Relaxed point defects in C6H12O (Pc)

Each is one defect in a periodic cell, named by the atoms that it adds and removes. Nearby atoms may have rearranged, and its site needn't be the most stable one. Unless it was free, the lattice is the bulk crystal's, which may come from another functional.

Ru in place of one O atom (C48H96O7Ru, charge +1, atomic moments summing to 0.9 μB), loosely relaxed in r2SCAN+rVV10:
152
Lattice="2.4278 6.2837 -7.5582 2.4278 -6.2837 -7.5582 -11.876 0 -0.0187" pbc="T T T"
H -0.353 0.364 -14.683
H 4.527 -0.259 -14.172
H -1.216 -0.702 -13.568
H 2.519 -0.828 -13.105
H -1.473 1.47 -12.72
H -3.48 -0.143 -12.576
H -6.938 -1.652 -12.43
H -2.221 -2.504 -12.033
O 0.523 -2.172 -11.994
C 2.365 -0.582 -12.044
H 1.644 0.246 -12.01
H -7.743 0.657 -11.952
H -5.484 1.136 -11.932
C -1.599 1.713 -11.65
C -3.587 0.174 -11.528
C -4.522 1.38 -11.466
C -2.525 2.921 -11.544
C 1.763 -1.793 -11.351
C -7.205 -1.375 -11.399
C -8.179 -0.198 -11.421
C 2.722 -2.976 -11.297
O -0.284 1.955 -11.16
H -1.52 -0.346 -11.054
H -4.022 -0.681 -10.994
C -2.21 0.503 -10.957
H -6.273 -1.077 -10.905
H 2.293 2.49 -10.904
H -7.126 -3.438 -10.717
C -7.815 -2.585 -10.692
H -7.137 2.95 -10.611
H -2.882 -3.092 -10.504
H -2.631 3.185 -10.481
H -8.351 0.136 -10.388
H -4.733 1.628 -10.415
H 1.472 -1.516 -10.327
H -2.288 0.739 -9.884
H -0.537 -4.086 -9.66
H -7.965 -2.344 -9.629
H -8.12 4.021 -9.62
H -5.087 -2.371 -9.452
H -4.983 3.954 -9.453
Ru 0.294 2.491 -9.38
H 1.105 0.432 -9.235
H -2.729 -1.455 -8.992
H -8.522 1.643 -8.943
H -1.196 2.599 -8.906
H -4.723 0.19 -8.82
H -2.637 4.843 -8.792
H 1.793 -3.078 -8.654
H -8.115 -4.845 -8.57
O -0.648 -4.088 -8.46
C -5.186 -2.554 -8.371
C -5.158 3.756 -8.384
H -3.378 -3.761 -8.3
H -5.862 -3.411 -8.264
H -5.843 2.901 -8.339
H 1.22 3.534 -8.293
H -6.713 5.262 -8.261
H -6.735 -1.055 -8.163
H -8.941 -0.718 -8.215
H -3.359 2.546 -8.215
H -9.096 5.486 -8.164
C 1.069 0.35 -8.111
H -1.034 -3.209 -8.044
C -2.875 -1.692 -7.929
H 0.406 -0.502 -7.932
C -8.535 1.385 -7.874
C -3.81 -2.887 -7.797
C -4.821 -0.126 -7.772
C 0.522 -4.513 -7.703
C -5.778 -1.317 -7.698
C -9.371 0.126 -7.662
C -3.829 3.406 -7.719
H -1.158 3.661 -7.653
C -2.882 4.597 -7.746
C -5.79 4.987 -7.737
C 2.357 -6.211 -7.629
C -8.481 -5.09 -7.561
C 1.542 -3.385 -7.629
H -7.492 1.21 -7.585
C 0.446 1.606 -7.553
O -1.554 -2.001 -7.429
H -2.744 0.371 -7.335
C 1.29 2.788 -7.314
H -8.528 3.47 -7.282
H -5.268 -5.535 -7.22
C -3.438 -0.471 -7.219
H -5.232 0.734 -7.228
H 1.098 -2.514 -7.132
C -9.1 2.556 -7.078
O -1.641 4.286 -7.068
C -3.489 5.811 -7.075
H -7.613 -5.433 -6.986
C -9.067 -3.833 -6.92
H -8.331 -3.02 -6.918
H -0.442 1.474 -6.936
H 0.156 -4.758 -6.695
H -3.901 -3.143 -6.731
H -3.997 3.123 -6.669
H -6.074 4.74 -6.702
H -5.99 -1.556 -6.646
H -9.361 -0.153 -6.599
H 0.859 3.48 -6.585
H -1.606 -2.094 -6.428
H -3.505 -0.696 -6.144
H -8.988 2.356 -6.003
H -9.304 -4.038 -5.866
H -6.215 -3.878 -5.661
H 0.274 -0.809 -5.665
H -6.196 2.297 -5.74
H -1.778 4.102 -5.426
H -5.769 -0.226 -4.998
H -3.827 1.49 -5.005
H 0.617 -3.29 -4.847
O -1.745 -2.187 -4.846
H 0.451 2.936 -4.76
H -9.259 -1.548 -4.744
H -0.748 0.249 -4.682
C -6.4 2.501 -4.678
H -7.111 3.335 -4.653
C -6.325 -3.683 -4.583
C -0.007 -0.56 -4.631
H -7.893 0.932 -4.574
H -2.138 -3.021 -4.46
H -6.992 -2.816 -4.494
H -4.497 -2.498 -4.488
H -10.183 0.738 -4.356
C -0.65 -1.786 -4.011
C -5.991 0.105 -3.974
C -6.997 1.253 -4.029
C -4.114 1.747 -3.975
C -5.098 2.906 -3.987
C 1.234 -0.132 -3.851
C 0.347 -2.93 -3.843
H -2.469 2.947 -3.78
C -9.636 -1.275 -3.746
H -6.418 -0.762 -3.457
H -3.952 -0.293 -3.313
C -4.688 0.521 -3.293
O -2.877 2.118 -3.299
H -8.769 -0.952 -3.159
H -0.166 2.481 -3.184
C -10.278 -2.502 -3.101
H -1.051 -1.51 -3.015
H -7.324 1.506 -3.009
H -10.934 0.198 -2.863
H -4.879 0.766 -2.238
H -1.105 0.751 -1.847
H -7.069 0.204 -1.21
H -2.1 -0.265 -0.794
C -1.338 0.526 -0.796
C -7.25 -0.113 -0.173

Ru in place of one O atom (C48H96O7Ru, charge +3, atomic moments summing to 1 μB), loosely relaxed in r2SCAN+rVV10:
152
Lattice="2.4278 6.2837 -7.5582 2.4278 -6.2837 -7.5582 -11.876 0 -0.0187" pbc="T T T"
C -1.278 -0.381 -14.658
H 4.539 -0.135 -14.156
H -1.505 -0.625 -13.608
H 2.412 -0.285 -12.819
H -6.986 -1.497 -12.604
H -1.205 0.895 -12.42
H -3.236 -0.446 -12.263
H -2.284 -2.501 -12.112
C -3.319 2.385 -11.955
O 0.477 -1.663 -11.882
H -5.075 1.148 -11.868
C 2.457 -0.358 -11.724
H -7.561 0.726 -11.631
C -7.16 -1.42 -11.522
H 1.896 0.622 -11.392
C -1.298 1.189 -11.358
C 1.811 -1.688 -11.314
C -3.415 -0.067 -11.25
C -4.142 1.279 -11.303
C -1.917 2.559 -11.282
H -0.222 -3.177 -11.232
C -7.999 -0.181 -11.202
H -6.178 -1.295 -11.053
C -7.823 -2.699 -11.018
H 2.433 2.544 -10.931
Ru 0.274 -0.002 -10.795
H -3.991 -0.822 -10.707
H -6.998 3.051 -10.704
H -2.979 -3.089 -10.588
C -2.066 0.201 -10.536
H -1.528 -0.801 -10.402
H -4.431 1.581 -10.286
H 1.68 -1.726 -10.202
H -2.09 2.895 -10.249
H -8.024 -0.044 -10.116
H -7.937 -2.653 -9.924
H -8.004 4.091 -9.7
H -0.613 -4.026 -9.455
H -2.247 0.588 -9.527
H 0.925 1.231 -9.457
H -5.07 3.96 -9.465
H -5.212 -2.482 -9.405
H -2.946 -1.532 -8.973
H -8.407 1.728 -8.968
H -0.88 2.659 -8.962
H -4.922 0.112 -8.781
H 1.753 -3.071 -8.737
H 1.484 3.418 -8.699
H -2.704 4.897 -8.719
H -8.141 -4.774 -8.62
H 2.538 -0.564 -8.548
O -0.723 -4.057 -8.39
C 0.82 0.766 -8.403
C -5.282 3.789 -8.399
H -6.858 5.273 -8.375
H -3.487 -3.828 -8.257
C -5.317 -2.655 -8.322
H 0.06 -0.031 -8.344
H -5.945 2.917 -8.348
H -5.979 -3.522 -8.218
H -6.897 -1.187 -8.138
H -3.482 2.599 -8.117
H -9.104 5.568 -8.142
H -1.143 -3.143 -7.986
O -0.937 2.397 -8.027
C -3.041 -1.745 -7.903
C 2.2 0.287 -7.946
C -8.638 1.408 -7.942
C -5.953 5.028 -7.811
C 0.507 -4.445 -7.693
C 1.514 -3.308 -7.689
C -3.933 -2.966 -7.746
C -5.936 -1.424 -7.662
C -5.007 -0.212 -7.733
C -3.974 3.471 -7.67
C -3.066 4.683 -7.705
C 2.351 -6.116 -7.629
C -8.494 -4.99 -7.6
C 0.377 1.965 -7.584
C 1.39 3.091 -7.649
O -1.674 -1.992 -7.462
H -7.706 1.023 -7.514
H -5.479 -5.47 -7.351
H -2.932 0.32 -7.298
H -1.395 3.518 -7.301
H 1.071 -2.412 -7.236
C -3.614 -0.536 -7.188
H -5.43 0.636 -7.182
H -8.403 3.43 -7.196
H -3.005 -5.82 -7.123
C -9.131 2.614 -7.148
H 1.028 3.958 -7.085
H -7.619 -5.314 -7.025
C -9.08 -3.722 -6.985
H -8.354 -2.901 -7.014
H 2.066 -0.109 -6.928
O -1.806 4.422 -6.936
H -6.271 4.814 -6.778
H 0.184 -4.663 -6.664
H -4.011 -3.215 -6.677
H -6.157 -1.657 -6.61
H 0.218 1.626 -6.552
H -4.185 3.222 -6.621
H -1.66 -2.039 -6.463
H -3.673 -0.764 -6.113
H -9.227 2.341 -6.086
H -9.3 -3.902 -5.921
H -1.939 4.459 -5.931
H -6.169 2.235 -5.841
H 0.276 -0.827 -5.743
H -5.593 -4.126 -5.459
H 0.352 3.324 -5.18
H -5.676 -0.28 -5.002
H -3.799 1.509 -5.005
H 0.726 -3.231 -4.915
O -1.684 -2.249 -4.833
H -9.184 -1.45 -4.839
H -0.758 0.228 -4.76
C -6.414 2.447 -4.789
H -7.154 3.257 -4.799
C 0.012 -0.554 -4.71
H -7.842 0.824 -4.719
H -1.831 -3.182 -4.612
H -10.186 0.789 -4.508
H -6.272 -2.938 -4.345
H -3.793 -2.944 -4.252
C -6.99 1.193 -4.135
C -5.152 2.904 -4.061
C 0.251 3.389 -4.09
C -0.562 -1.781 -4.035
C 1.258 -0.072 -3.965
C -5.945 0.083 -4.002
C -4.125 1.786 -3.991
C 0.463 -2.89 -3.903
C -9.576 -1.18 -3.845
H -0.24 2.477 -3.732
H -9.618 2.716 -3.666
H -6.369 -0.773 -3.462
H -8.724 -0.816 -3.26
H -3.913 -0.224 -3.264
C -4.679 0.565 -3.29
O -2.932 2.25 -3.285
C -10.165 -2.423 -3.184
H -7.379 1.458 -3.139
H -0.948 -1.499 -3.041
H -10.903 0.285 -2.983
H -4.914 0.836 -2.249
H -1.152 0.807 -1.841
H -7.216 0.232 -1.301
H -2.115 -0.21 -0.758
C -1.362 0.589 -0.783
C -7.438 -0.056 -0.263

Ru in place of one O atom (C48H96O7Ru, charge -4), loosely relaxed in r2SCAN+rVV10:
152
Lattice="2.4278 6.2837 -7.5582 2.4278 -6.2837 -7.5582 -11.876 0 -0.0187" pbc="T T T"
H -7.31 -0.155 -14.206
H -1.029 -0.653 -13.651
H 2.407 -0.827 -13.151
H 1.434 1.49 -13.17
H -2.357 1.018 -13.019
Ru 0.232 0.787 -12.367
O 0.505 -2.393 -12.22
C 2.013 -0.508 -12.164
H -4.276 -0.196 -12.204
H -7.01 -1.113 -12.08
C -1.86 1.195 -12.042
H 3.567 0.964 -11.895
C -3.931 2.588 -11.713
C -2.397 2.562 -11.599
C 1.567 -1.773 -11.466
C 3.176 0.071 -11.373
C 2.684 -2.805 -11.295
H -2.047 -0.855 -11.318
C -3.981 0.11 -11.187
H 2.039 2.802 -11.219
C -7.545 -0.899 -11.135
C -2.451 0.141 -11.097
H -5.668 1.47 -11.052
H 0.587 1.462 -10.98
C -4.576 1.478 -10.891
H -7.341 2.963 -10.915
H -7.174 -2.948 -10.557
C -8.01 -2.224 -10.55
H -2.083 2.758 -10.562
H -2.675 -3.268 -10.491
H 1.165 -1.509 -10.466
H -4.416 -0.656 -10.527
H -6.794 -0.444 -10.47
H 2.783 0.442 -10.421
H -2.134 0.377 -10.07
H -4.425 1.707 -9.829
H -8.166 3.941 -9.706
H -0.43 -4.115 -9.598
H -8.288 -2.087 -9.497
H -5.096 -2.456 -9.411
H -4.991 3.924 -9.42
H 0.96 0.444 -9.239
H -8.327 1.464 -9.011
H 1.293 2.921 -9.031
H -2.726 -1.445 -8.906
H -2.528 4.696 -8.849
H 1.857 -2.944 -8.655
H -4.846 0.102 -8.678
H -8.007 -4.705 -8.481
O -0.578 -3.99 -8.496
H -3.279 -3.779 -8.345
C -5.152 -2.672 -8.331
C -5.137 3.841 -8.336
H -6.531 5.49 -8.339
H -5.791 -3.562 -8.24
H -8.993 -0.744 -8.173
H -5.898 3.059 -8.185
C 1.02 0.351 -8.144
H -3.428 2.51 -8.14
H -8.976 5.609 -8.134
H -6.773 -1.264 -8.043
O -0.904 1.736 -8.011
H 0.38 -0.494 -7.862
C -8.529 1.357 -7.939
C 1.299 2.831 -7.937
C 0.566 -4.415 -7.776
C -3.758 -2.967 -7.786
C -2.869 -1.726 -7.847
C -2.766 4.533 -7.787
C -5.638 5.169 -7.787
H -1.199 -2.775 -7.722
C 2.456 0.143 -7.673
H -1.206 2.632 -7.713
C -3.82 3.428 -7.686
C 2.431 -6.091 -7.629
C 1.581 -3.284 -7.649
C -5.794 -1.493 -7.608
C -4.901 -0.257 -7.647
C 0.442 1.623 -7.561
H -8.528 3.501 -7.622
C -8.431 -4.963 -7.499
H 0.858 3.744 -7.519
H -4.954 -5.398 -7.369
H -7.553 1.204 -7.449
C -9.166 2.631 -7.41
O -1.595 -1.969 -7.256
H -2.498 -5.961 -7.225
H 1.099 -2.431 -7.153
H -2.842 0.315 -7.209
O -1.55 4.124 -7.177
C -3.275 5.823 -7.171
C -3.505 -0.554 -7.12
H -5.36 0.557 -7.065
H -7.59 -5.307 -6.876
C -9.064 -3.721 -6.886
H 0.219 -4.683 -6.761
H -8.332 -2.9 -6.823
H -3.796 -3.306 -6.742
H -5.967 5.034 -6.743
H -5.982 -1.777 -6.562
H -9.411 -0.066 -6.609
H -3.981 3.214 -6.62
H 0.456 1.552 -6.456
H -9.211 2.584 -6.308
H -1.699 4.042 -6.172
H -3.557 -0.808 -6.054
H -9.355 -3.948 -5.848
H -6.012 2.091 -5.713
H -1.748 -1.841 -5.456
H -2.442 -4.036 -5.367
H 0.249 -0.305 -5.443
H -6.626 -3.842 -5.212
H 0.394 -2.761 -5.033
H -3.676 1.254 -4.969
H -5.595 -0.5 -4.859
H -9.278 -1.346 -4.721
H 0.593 3.167 -4.74
H -4.391 -2.912 -4.641
O -1.935 -1.5 -4.552
H -7.675 0.722 -4.605
C -6.205 2.291 -4.648
H -6.941 3.116 -4.634
H -4.457 3.553 -4.475
C 0.054 -0.139 -4.374
H -0.592 0.742 -4.295
H -9.958 0.928 -4.07
H -2.236 3.054 -4.117
C 0.176 -2.595 -3.969
C -6.809 1.053 -4.009
C -4.909 2.692 -3.966
H -6.79 -2.724 -3.872
C -0.701 -1.357 -3.862
C -5.808 -0.087 -3.866
C -3.889 1.551 -3.923
C -9.632 -1.182 -3.689
C -10.506 0.065 -3.652
H -6.261 -0.91 -3.297
O -2.688 1.947 -3.319
C -10.39 -2.419 -3.226
H -3.77 -0.475 -3.239
C -4.498 0.344 -3.217
H -0.117 2.578 -3.228
H -8.729 -1.029 -3.085
H -7.216 1.33 -3.024
H -0.978 -1.201 -2.809
H -10.712 0.321 -2.606
H -4.654 0.621 -2.165
H -0.994 0.841 -1.888
H -6.795 0.234 -1.331
H -1.989 -0.173 -0.842
C -1.237 0.63 -0.839
C -7 -0.024 -0.285

V in place of one C atom (C47H96O8V, charge +1), loosely relaxed in r2SCAN+rVV10:
152
Lattice="2.4278 6.2837 -7.5582 2.4278 -6.2837 -7.5582 -11.876 0 -0.0187" pbc="T T T"
H -0.454 0.381 -14.616
H -7.219 -0.147 -14.193
H -1.393 -0.675 -13.547
H 2.471 -0.781 -13.128
H -3.585 -0.167 -12.653
H -1.554 1.465 -12.734
H -6.923 -1.583 -12.506
C 2.347 -0.563 -12.058
H -2.222 -2.471 -11.974
O 0.515 -2.164 -11.961
H 1.62 0.256 -11.98
H -7.777 0.692 -11.998
H -5.594 1.093 -12.027
C -1.735 1.675 -11.672
C -3.706 0.129 -11.601
C -7.193 -1.333 -11.468
C -8.184 -0.172 -11.461
C -4.646 1.332 -11.532
C -2.656 2.882 -11.545
C 2.771 -2.961 -11.41
C 1.793 -1.801 -11.375
H -4.143 -0.735 -11.086
H -1.646 -0.391 -11.103
O -0.426 1.946 -11.127
H -6.265 -1.031 -10.971
C -2.34 0.454 -11.004
H 2.312 2.399 -10.964
H -7.072 -3.412 -10.837
C -7.775 -2.572 -10.791
H -7.091 2.829 -10.843
H -4.886 1.551 -10.48
H -2.769 3.121 -10.476
H -2.826 -3.101 -10.436
H -8.331 0.154 -10.422
H 1.553 -1.563 -10.331
H -0.559 2.082 -10.165
H -0.49 -4.065 -9.859
H -2.443 0.669 -9.929
H -7.93 -2.359 -9.721
H -7.97 3.846 -9.711
H -4.987 -2.339 -9.476
H 1.463 0.478 -9.504
H -5.017 3.97 -9.484
H -2.656 -1.444 -8.86
H -4.618 0.218 -8.811
H 1.792 -3.008 -8.664
H -8.131 1.478 -8.667
H 1.893 3.397 -8.663
H -2.695 4.85 -8.715
H -8.057 -4.706 -8.601
C 1.251 0.222 -8.461
O -0.885 2.223 -8.457
O -0.602 -4.087 -8.431
C -5.153 -2.519 -8.403
H 0.562 -0.633 -8.402
H -5.941 2.949 -8.394
C -5.242 3.795 -8.422
H -6.769 5.334 -8.402
H -5.847 -3.367 -8.337
H -6.687 -0.995 -8.315
H -3.366 -3.747 -8.222
H -3.47 2.561 -8.152
H -8.963 5.594 -8.158
H -1.002 -3.279 -7.97
H -8.858 -0.841 -7.871
C -2.862 -1.684 -7.806
C -5.773 -1.272 -7.774
C -4.796 -0.096 -7.773
C -5.883 5.047 -7.824
C -9.408 -6.107 -7.658
C 0.579 -4.474 -7.696
C -3.82 -2.87 -7.744
C -3.952 3.432 -7.691
C -2.996 4.614 -7.681
C -8.403 -4.961 -7.586
C 1.568 -3.319 -7.633
C -9.387 0.081 -7.588
C -8.403 1.256 -7.624
C 1.722 3.132 -7.612
V 0.356 1.712 -7.534
H -1.413 3.514 -7.419
H -5.352 -5.482 -7.294
H -5.233 0.77 -7.261
O -1.579 -2.012 -7.239
H -2.752 0.372 -7.183
H 1.097 -2.464 -7.132
C -3.462 -0.463 -7.127
H -7.48 0.949 -7.12
H 1.314 4.009 -7.091
H -7.518 -5.279 -7.024
C -8.928 2.529 -6.952
O -1.794 4.285 -6.951
C -3.606 5.84 -7.042
C -9.02 -3.723 -6.941
H -8.306 -2.89 -6.943
H -8.124 3.282 -6.942
H -6.232 4.817 -6.805
H 0.257 -4.742 -6.676
H -3.982 -3.127 -6.686
H -6.073 -1.505 -6.741
H -4.177 3.169 -6.648
H -9.694 -0.098 -6.542
H -1.681 -2.099 -6.246
H -3.602 -0.7 -6.062
H -0.335 1.451 -6.092
H -9.239 -3.936 -5.884
H -9.139 2.321 -5.891
H -6.322 -3.871 -5.685
H -6.215 2.338 -5.663
H 0.088 -0.773 -5.52
H -1.87 4.135 -5.422
H -5.772 -0.19 -4.996
H -3.823 1.543 -5.021
H 0.508 -3.258 -4.931
H -9.354 -1.577 -4.894
H 0.499 3.032 -4.9
C -6.448 -3.708 -4.604
O -1.842 -2.149 -4.605
C -6.394 2.521 -4.593
H -7.118 -2.845 -4.499
H -4.622 -2.529 -4.465
H -7.885 0.951 -4.465
H -7.108 3.352 -4.534
C -0.071 -0.582 -4.447
H -0.805 0.228 -4.377
H -10.209 0.687 -4.299
H -2.237 -2.984 -4.231
C -5.954 0.118 -3.957
C -4.088 1.769 -3.979
C 0.33 -2.999 -3.878
C -6.968 1.262 -3.949
C -5.076 2.925 -3.933
H -2.39 3.083 -3.862
C -0.661 -1.842 -3.849
C -9.629 -1.361 -3.85
C -10.625 -0.204 -3.808
H -6.36 -0.761 -3.444
H -3.889 -0.29 -3.385
O -2.826 2.151 -3.352
H -0.091 2.448 -3.351
H -8.703 -1.081 -3.334
C -4.626 0.52 -3.311
C -10.228 -2.62 -3.224
H -7.257 1.495 -2.913
H -0.959 -1.633 -2.806
H -10.798 0.082 -2.761
H -4.779 0.735 -2.243
H -1.023 0.827 -1.851
H -7.079 0.234 -1.241
H -1.979 -0.23 -0.803
C -1.244 0.586 -0.801
C -7.323 -0.071 -0.214

V in place of one C atom (C47H96O8V, charge -1, atomic moments summing to 1.8 μB), loosely relaxed in r2SCAN+rVV10:
152
Lattice="2.4278 6.2837 -7.5582 2.4278 -6.2837 -7.5582 -11.876 0 -0.0187" pbc="T T T"
C -1.214 -0.321 -14.69
H -7.149 -0.132 -14.094
H -1.357 -0.534 -13.62
H 2.573 -0.799 -13.162
H -1.582 1.508 -12.755
H -3.592 -0.168 -12.712
H -6.896 -1.617 -12.43
O 0.566 -2.096 -12.138
C 2.393 -0.549 -12.107
H 1.679 0.284 -12.085
H -5.629 1.039 -12.087
H -7.724 0.694 -11.968
H -2.151 -2.53 -11.918
C -3.722 0.115 -11.659
C -1.776 1.704 -11.691
C -4.691 1.296 -11.586
C -2.738 2.885 -11.574
C -8.168 -0.165 -11.452
C 2.74 -2.933 -11.384
C 1.773 -1.756 -11.43
C -7.19 -1.338 -11.407
H -4.148 -0.762 -11.159
H -1.652 -0.372 -11.166
C -2.366 0.454 -11.053
O -0.511 1.996 -11.104
H -6.276 -1.043 -10.881
H 2.309 2.36 -10.916
H -7.102 2.809 -10.819
H -7.135 -3.403 -10.735
C -7.825 -2.549 -10.725
C -7.816 3.638 -10.741
H -4.942 1.502 -10.535
H -2.865 3.112 -10.507
H -2.775 -3.173 -10.4
H 1.504 -1.471 -10.403
H -8.37 0.162 -10.423
H -0.699 2.165 -10.11
H -2.465 0.654 -9.978
H -0.508 -4.216 -9.936
H -8.011 -2.307 -9.667
H -7.987 3.796 -9.667
H -4.906 -2.279 -9.508
H 1.629 0.488 -9.439
H -5.087 3.947 -9.416
H -2.543 -1.471 -8.786
H -4.451 0.257 -8.806
H -2.85 4.946 -8.839
H 1.671 -3.101 -8.668
O -1.153 2.293 -8.715
H -8.119 -4.71 -8.614
H -8.082 1.539 -8.644
H 0.82 -0.75 -8.463
H 2.016 3.444 -8.542
H -5.842 -3.277 -8.404
C -5.113 -2.458 -8.442
H -6.592 -0.877 -8.378
C 1.371 0.198 -8.408
H -6.832 5.32 -8.355
O -0.678 -4.259 -8.283
H -1.366 3.167 -8.312
C -5.268 3.822 -8.338
H -3.374 -3.743 -8.215
H -5.95 2.968 -8.24
H -3.45 2.65 -8.077
H -8.933 5.563 -8.049
H -8.633 -0.823 -7.908
H -1.049 -3.439 -7.844
C -5.703 -1.193 -7.823
C -4.682 -0.056 -7.778
C -3.01 4.74 -7.769
C -5.929 5.083 -7.785
C -3.818 -2.859 -7.742
C -2.805 -1.715 -7.745
C -9.381 -6.127 -7.577
C -8.42 -4.943 -7.581
C 0.545 -4.569 -7.596
C 1.493 -3.375 -7.619
C -9.233 0.047 -7.588
C -8.309 1.274 -7.599
V 0.245 1.722 -7.597
C -3.937 3.532 -7.65
C 1.78 3.119 -7.516
H -5.443 -5.419 -7.322
H -5.11 0.823 -7.282
H -2.945 -5.761 -7.202
O -1.708 4.493 -7.241
H 1.015 -2.512 -7.144
O -1.582 -2.109 -7.118
C -3.388 -0.475 -7.083
H -2.645 0.332 -7.107
H -7.349 0.998 -7.14
H -7.507 -5.212 -7.041
C -9.06 -3.707 -6.957
H -8.383 -2.847 -7.007
H 1.447 4.013 -6.969
C -8.855 2.519 -6.884
H -6.042 -1.423 -6.801
H -8.033 3.255 -6.811
H -6.255 4.882 -6.755
H -4.024 -3.129 -6.696
H -4.1 3.33 -6.581
H 0.298 -4.813 -6.549
H -9.499 -0.166 -6.538
H -1.779 4.314 -6.265
H -1.706 -2.146 -6.122
H -3.579 -0.71 -6.026
H -0.291 1.404 -6.005
H -9.242 -3.895 -5.889
H -9.084 2.241 -5.841
H -6.377 -3.884 -5.728
H -6.189 2.358 -5.648
H 0.025 -0.744 -5.412
H -5.831 -0.195 -5.036
H -3.834 1.484 -5.028
H 0.477 -3.263 -4.885
H 0.493 3.006 -4.851
H -9.4 -1.558 -4.844
C -6.513 -3.728 -4.648
C -6.362 2.524 -4.575
H -7.207 -2.884 -4.548
H -4.716 -2.513 -4.483
O -1.88 -2.18 -4.517
H -7.904 1.002 -4.5
H -7.062 3.366 -4.509
C -0.121 -0.606 -4.332
H -0.85 0.204 -4.241
H -10.284 0.672 -4.225
H -2.214 3.361 -4.158
H -2.295 -3.018 -4.139
C -6.005 0.098 -3.99
C -6.985 1.269 -3.967
C -4.068 1.694 -3.973
C -5.037 2.869 -3.902
C 0.307 -3.028 -3.824
C -0.696 -1.88 -3.761
C -9.663 -1.37 -3.793
C -10.668 -0.222 -3.718
H -6.443 -0.779 -3.499
H -3.953 -0.38 -3.415
O -2.814 2.02 -3.366
H -8.732 -1.094 -3.281
C -4.668 0.448 -3.338
H -0.164 2.509 -3.307
H -7.274 1.489 -2.929
H -0.987 -1.718 -2.709
H -10.818 0.052 -2.665
H -4.812 0.653 -2.267
H -1.089 0.707 -1.748
H -7.216 0.286 -1.284
C -1.257 0.493 -0.682
H -1.955 -0.35 -0.624
C -7.404 -0.005 -0.241
